Relaxed structures from a DFT study of the reaction O-H* + O-SiH2Cl* → (O)2SiH2* + HCl (later ligand exchange; following O-H* + SiH2Cl2 → O-SiH2Cl* + HCl; the grafted Si is bonded to one O of the surface) on hydroxylated α-Al2O3(0001), with 15.3 bridging OH per nm²

They can include metastable forms and reference structures, such as a clean host or a free molecule. Learned potentials proposed many of the starting structures, and made any amorphous part.

A slab (Al49H21O84Si), relaxed in r2SCAN+rVV10 with the first 35 atoms held:
155
Lattice="12.5758 0 0 -6.2879 10.891 0 0 0 22.5" pbc="T T F"
Al 0.001 0 6
Al 8.085 1.556 6
Al 3.594 3.112 6
Al -0.897 4.668 6
Al 7.187 6.224 6
Al 2.696 7.78 6
Al -1.796 9.335 6
O 11.002 0.59 6.137
O 1.299 1.069 6.137
O 3.871 1.453 6.137
O 6.511 2.146 6.137
O 9.383 2.625 6.137
O -0.621 3.009 6.137
O 2.019 3.702 6.137
O 4.892 4.181 6.137
O 7.464 4.565 6.137
O -2.472 5.258 6.137
O 0.401 5.737 6.137
O 2.972 6.121 6.137
O 5.612 6.814 6.137
O -4.091 7.293 6.137
O -1.519 7.677 6.137
O 1.121 8.369 6.137
O 3.994 8.848 6.137
O 6.565 9.233 6.137
O -3.37 9.925 6.137
O -0.498 10.404 6.137
O 2.074 10.789 6.137
Al 5.391 1.038 7.002
Al 0.899 2.594 7.002
Al 8.984 4.149 7.002
Al 4.492 5.705 7.002
Al 0.001 7.261 7.002
Al -4.491 8.817 7.002
Al 3.594 10.373 7.002
Al 2.695 0.518 7.279
Al 10.779 2.075 7.281
Al 6.29 3.63 7.279
Al 1.796 5.189 7.28
Al -2.694 6.743 7.28
Al 5.39 8.298 7.281
Al 0.9 9.854 7.282
O 4.276 0.065 8.279
O 6.79 0.558 8.279
O 9.598 0.933 8.28
O -0.218 1.623 8.285
O 2.297 2.113 8.274
O 5.109 2.486 8.274
O 7.871 3.176 8.281
O 10.386 3.667 8.28
O 0.612 4.045 8.28
O 3.375 4.733 8.279
O 5.891 5.227 8.273
O 8.701 5.6 8.276
O -1.112 6.29 8.281
O 1.401 6.786 8.282
O 4.207 7.156 8.28
O 6.968 7.845 8.277
O -3.094 8.34 8.274
O -0.282 8.714 8.279
O 2.477 9.402 8.285
O 4.99 9.895 8.281
O -4.778 10.269 8.277
Al 3.599 3.105 9.137
Al 7.189 6.223 9.148
Al -1.799 9.334 9.149
Al 8.089 1.554 9.154
Al -0.9 4.667 9.156
Al 2.699 7.787 9.166
Al 6.286 10.889 9.155
Al 5.392 1.034 9.611
Al 0.89 2.585 9.606
Al 8.983 4.147 9.613
Al 4.497 5.706 9.604
Al -0.003 7.27 9.608
Al -4.501 8.822 9.608
Al 3.592 10.373 9.62
O 4.711 4.066 10.445
O 8.362 0.121 10.469
O 11.185 0.487 10.475
O 1.109 0.961 10.463
O 3.866 1.673 10.457
O 6.698 2.031 10.466
O 9.204 2.523 10.473
O -0.598 3.245 10.496
O 2.193 3.58 10.455
O 7.461 4.788 10.458
O -2.281 5.141 10.459
O 0.225 5.635 10.466
O 2.97 6.349 10.458
O 5.795 6.7 10.462
O 8.289 7.188 10.453
O -1.529 7.907 10.45
O 1.302 8.248 10.486
O 3.799 8.742 10.476
O 6.558 9.457 10.463
O -3.191 9.818 10.461
O -0.683 10.298 10.47
Al 1.824 5.18 11.301
Al 2.689 0.516 11.388
Al 10.788 2.089 11.406
Al 6.292 3.627 11.381
Al -2.715 6.742 11.358
Al 5.385 8.298 11.392
Al 0.903 9.85 11.393
Al 12.547 0.021 11.728
Al 8.067 1.575 11.728
Al 3.583 3.115 11.7
Al -0.893 4.71 11.743
Al 7.154 6.243 11.72
Al -1.827 9.361 11.719
Al 2.659 7.776 11.774
O 3.183 4.65 12.539
O 6.938 0.438 12.61
O 9.61 1.118 12.579
O -0.414 1.546 12.639
O 2.423 2.018 12.584
O 5.113 2.648 12.56
O 7.66 3.098 12.625
O -2.013 3.578 12.629
H 8.407 3.72 12.65
O 6.031 5.106 12.601
H 3.913 5.288 12.61
O 8.697 5.762 12.551
O -1.355 6.263 12.567
H -0.682 6.965 12.584
O 4.229 7.315 12.553
O 6.762 7.765 12.622
O -2.973 8.237 12.586
H 7.521 8.373 12.642
O -0.288 8.861 12.568
O 2.263 9.315 12.64
O 5.132 9.781 12.608
O -4.772 10.441 12.565
O -2.228 10.881 12.624
H 4.81 0.609 12.653
H 0.362 2.129 12.685
O 1.605 6.64 12.703
H 3.026 9.918 12.663
O 0.616 4.407 12.758
H 7.32 0.157 13.445
H 6.417 4.825 13.434
H -2.617 7.954 13.432
H 5.498 9.495 13.447
H 9.766 1.377 13.487
H 2.756 1.775 13.45
H 5.272 2.905 13.467
H -1.602 3.303 13.453
H 8.889 5.998 13.458
H 4.392 7.47 13.483
H -0.116 9.09 13.481
H -4.592 10.665 13.477
Si 1.148 5.549 13.826
H 0.054 6.092 14.673
H 2.168 5.08 14.792
